Relaxed surfaces of SrRhOs3B4 (P-1)

Miller indices refer to the conventional cell with roughly a = 7.6 Å, b = 7.6 Å, c = 4.0 Å, alpha = 90.0°, beta = 90.0°, gamma = 89.7°. A slab's termination, or an adsorbate's site, needn't be the most stable one. Unless it was free, the lattice is the bulk crystal's, which may come from another functional.

A (1-10) slab (32 B, 24 Os, 8 Rh and 8 Sr atoms), relaxed in r2SCAN:
72
Lattice="7.9803 0 0 -3.9451 10.8013 0 0 0 26.1765" pbc="T T F"
Sr 2.729 2.764 7.724
Sr 4.839 8.005 7.703
B 2.535 5.509 8.569
B 1.478 0.031 8.684
B -1.47 5.395 8.663
B 1.522 10.786 8.747
Os 4.497 5.243 9.147
Rh -0.489 10.639 9.097
Rh 3.524 10.641 9.109
Os 0.559 5.282 9.165
B 0.57 3.313 9.967
B 4.537 3.336 10.089
B -0.514 8.742 10.175
B 3.49 8.787 10.246
Os 1.444 1.383 10.294
Os 5.433 1.402 10.267
Os -1.442 6.796 10.286
Os 2.564 6.832 10.26
B 0.58 7.414 10.381
Os -1.426 4.037 10.518
Os 1.492 9.427 10.52
B -0.56 2.067 10.625
Os 2.554 4.071 10.616
B 4.58 7.451 10.557
Os -2.476 9.444 10.572
B 3.419 2.093 10.725
Os 3.461 0.209 11.763
Os 7.436 0.203 11.772
Rh 0.589 5.628 11.809
Rh 4.554 5.625 11.805
B -1.419 5.176 12.316
B 2.561 5.151 12.42
B -2.491 10.531 12.448
B 1.494 10.534 12.434
Sr 0.891 2.759 13.082
Sr 4.916 2.762 13.071
Sr -0.818 8.091 13.095
Sr 3.137 8.088 13.105
B 2.563 0.318 13.729
B 6.559 0.316 13.742
B 5.492 5.699 13.757
B 1.492 5.673 13.86
Rh -0.516 5.222 14.367
Rh 3.499 5.225 14.372
Os -3.388 10.641 14.414
Os 0.617 10.647 14.405
B 4.634 8.757 15.451
Os 2.549 1.406 15.605
B 3.473 3.399 15.619
Os 5.499 6.778 15.561
B 0.633 8.783 15.551
Os 6.561 1.423 15.657
Os 1.499 6.813 15.659
B -0.507 3.436 15.796
B 4.563 2.063 15.931
Os 5.489 4.018 15.916
Os 1.514 4.054 15.891
Os 2.62 9.448 15.909
Os -1.372 9.467 15.883
B 0.586 2.107 16.002
B 3.516 7.513 16.088
B -0.498 7.537 16.209
Os -0.486 5.567 17.012
Os 3.556 5.607 17.03
Rh 0.562 0.211 17.08
Rh 4.529 0.209 17.068
B 6.531 0.063 17.43
B 2.54 0.018 17.493
B 1.543 5.454 17.514
B 5.518 5.341 17.608
Sr 3.214 2.845 18.473
Sr -2.657 8.085 18.452

A (1-10) slab (16 B, 12 Os, 4 Rh and 4 Sr atoms), relaxed in r2SCAN with the first 11 atoms held:
36
Lattice="3.9901 0 0 0.045 10.8013 0 0 0 25.5193" pbc="T T F"
B 3.433 2.088 10.731
Os 3.444 0.207 11.756
Rh 0.588 5.626 11.788
B 2.579 5.14 12.389
B 1.492 10.521 12.456
Sr 0.956 2.754 13.063
Sr 3.106 8.096 13.113
B 2.571 0.328 13.72
B 1.484 5.709 13.787
Rh 3.475 5.223 14.388
Os 0.619 10.643 14.421
Sr 2.74 2.746 7.734
Sr 1.024 8.083 7.726
B 2.554 5.494 8.548
B 1.469 0.072 8.595
Rh 3.501 10.59 9.031
Os 0.567 5.213 9.095
B 0.581 3.313 10.011
Os 1.438 1.362 10.232
Os 2.583 6.796 10.246
B 3.485 8.77 10.221
Os 2.579 4.064 10.588
B 0.603 7.456 10.56
Os 1.504 9.451 10.558
B 0.63 8.749 15.544
Os 2.552 1.384 15.642
Os 1.51 6.779 15.627
B 3.482 3.384 15.796
Os 1.507 3.976 15.847
B 0.572 2.026 15.933
Os 2.617 9.403 15.854
B 3.508 7.454 16.068
Os 3.536 5.48 16.976
Rh 0.546 0.144 17.052
B 2.538 0.011 17.335
B 1.537 5.366 17.424

A (110) slab (32 B, 24 Os, 8 Rh and 8 Sr atoms), relaxed in r2SCAN:
72
Lattice="7.9803 0 0 -3.9624 10.7264 0 0 0 26.2595" pbc="T T F"
Sr 1.27 10.655 7.706
Sr 3.384 5.458 7.77
B 4.521 2.639 8.602
B -0.477 8.167 8.628
B 3.488 8.251 8.564
B 0.534 2.564 8.684
Os 2.547 2.561 9.168
Os 6.5 2.559 9.169
Os -2.506 7.935 9.157
Os 1.519 7.88 9.162
B 2.559 0.625 10.122
B 1.494 6.025 10.075
B 5.476 6.078 10.053
B 6.544 0.675 10.216
Rh 0.558 4.09 10.24
Rh 4.566 4.073 10.303
Os -0.481 9.423 10.321
Os 3.483 9.443 10.315
B -1.42 4.648 10.547
Os 0.561 1.294 10.569
Os 4.531 1.32 10.627
B 2.567 4.617 10.569
Rh -0.509 6.676 10.595
B -2.497 10.024 10.581
Rh 3.473 6.668 10.668
B 1.48 10.086 10.726
Os 2.549 2.863 11.781
Os 6.566 2.866 11.778
Os -2.496 8.217 11.802
Os 1.5 8.232 11.83
B -0.518 7.883 12.441
B 0.574 2.37 12.485
B 4.564 2.394 12.489
B 3.488 7.9 12.47
Sr 1.055 5.346 13.05
Sr 5.07 5.362 13.084
Sr 2.946 0.026 13.176
Sr 6.962 0.042 13.21
B -0.538 3.017 13.775
B 3.452 2.993 13.771
B 0.566 8.214 13.789
B 4.572 8.231 13.819
Os 2.555 7.881 14.43
Os 1.451 2.522 14.482
Os 5.467 2.525 14.478
Os -1.43 7.897 14.458
B 2.574 6.028 15.533
Os 3.485 4.068 15.632
Rh 0.582 9.446 15.591
B 1.457 0.739 15.713
B 5.45 0.771 15.691
Os -0.525 4.094 15.69
B -1.429 6.09 15.679
Rh -3.417 9.438 15.665
Os 0.572 6.671 15.945
Os 4.535 6.691 15.938
Rh 3.451 1.315 15.956
Rh 7.458 1.298 16.02
B 1.473 4.712 16.044
B 5.457 4.763 16.137
B -1.422 10.036 16.207
B 2.561 10.089 16.184
Os 1.516 2.829 17.091
Os 5.47 2.826 17.091
Os -1.42 8.179 17.102
Os 2.535 8.234 17.098
B -0.498 2.823 17.576
B 4.531 7.947 17.631
B 3.495 2.748 17.657
B 0.566 7.863 17.695
Sr 0.67 10.656 18.49
Sr 2.784 5.459 18.553

A (100) slab (16 B, 12 Os, 4 Rh and 4 Sr atoms), relaxed in r2SCAN:
36
Lattice="3.9901 0 0 -0.0086 7.5941 0 0 0 29.9665" pbc="T T F"
B 0.493 4.284 7.979
B 2.501 6.719 8.104
Rh 0.508 6.389 8.219
Os 2.496 4.566 8.473
Sr 0.726 1.747 8.977
Os 2.544 6.699 10.167
Os 0.531 4.795 10.354
B 2.538 3.93 10.502
B 0.563 6.91 10.945
B 3.431 0.645 11.391
B 1.428 3.509 11.84
Os 3.44 2.694 11.96
Os 1.434 0.81 12.239
Sr 3.062 5.716 13.104
Os 1.456 2.991 13.916
Rh 3.433 1.058 14.203
B 1.445 0.294 14.277
B 3.432 3.212 14.645
B 0.55 4.382 15.322
B 2.537 7.3 15.689
Rh 0.548 6.537 15.764
Os 2.526 4.603 16.051
Sr 0.919 1.878 16.862
Os 2.547 6.784 17.727
Os 0.541 4.9 18.007
B 2.553 4.085 18.126
B 0.55 6.949 18.575
B 3.419 0.684 19.022
B 1.444 3.664 19.464
Os 3.45 2.799 19.612
Os 1.437 0.895 19.8
Sr 3.255 5.847 20.989
Os 1.486 3.028 21.494
Rh 3.474 1.205 21.747
B 1.481 0.875 21.862
B 3.488 3.31 21.987

A (010) slab (32 B, 24 Os, 8 Rh and 8 Sr atoms), relaxed in r2SCAN with the first 34 atoms held:
72
Lattice="7.6284 0 0 -0.038 7.9802 0 0 0 30.5877" pbc="T T F"
Os 2.978 0.56 12.281
Os 2.959 4.55 12.281
Os 1.026 2.54 12.564
Os 1.007 6.53 12.564
B 0.32 0.558 12.78
B 0.301 4.548 12.78
B 3.115 2.558 13.122
B 3.096 6.548 13.122
B 4.442 1.44 13.593
B 4.423 5.43 13.593
B 7.237 3.441 13.934
B 7.218 7.431 13.934
Os 6.531 1.459 14.151
Os 6.512 5.449 14.151
Os 4.578 3.438 14.433
Os 4.559 7.428 14.433
Sr 1.86 0.938 15.294
Sr 1.841 4.928 15.294
Rh 6.789 3.443 16.088
Rh 6.77 7.433 16.088
Os 4.847 1.44 16.332
Os 4.828 5.43 16.332
B 3.961 3.424 16.484
B 3.942 7.414 16.484
B 6.875 1.452 16.857
B 6.856 5.443 16.857
B 0.629 2.554 17.451
B 0.61 6.544 17.451
B 3.543 0.583 17.824
B 3.524 4.573 17.824
Os 2.657 2.567 17.976
Os 2.638 6.557 17.976
Rh 0.715 0.563 18.22
Rh 0.696 4.554 18.22
Sr 1.887 0.712 7.718
Rh 6.802 3.394 8.659
Rh 6.738 7.411 8.688
Os 4.892 1.449 8.902
Os 4.867 5.403 8.911
B 4.119 3.419 8.961
B 4.176 7.414 8.973
B 6.955 1.412 9.316
B 6.89 5.401 9.367
B 0.686 6.501 9.712
B 0.687 2.535 9.802
B 3.582 0.561 10.226
B 3.504 4.547 10.198
Os 2.715 2.533 10.343
Os 2.707 6.543 10.32
Rh 0.794 0.534 10.638
Rh 0.784 4.545 10.612
Sr 5.705 3.113 11.453
Sr 5.686 7.075 11.471
Sr 5.675 3.11 18.927
Sr 5.659 7.121 18.934
Os 2.903 0.556 19.909
Os 2.896 4.544 19.874
Os 0.984 2.546 20.218
Os 0.956 6.515 20.198
B 0.269 4.53 20.401
B 0.396 0.534 20.51
B 3.036 6.572 20.717
B 3.045 2.582 20.787
B 4.386 1.498 21.058
B 4.33 5.484 21.116
Os 6.456 1.488 21.5
Os 6.431 5.475 21.521
B 7.082 3.474 21.56
B 7.051 7.464 21.58
Os 4.718 3.496 21.727
Os 4.686 7.486 21.722
Sr 1.833 4.69 22.859
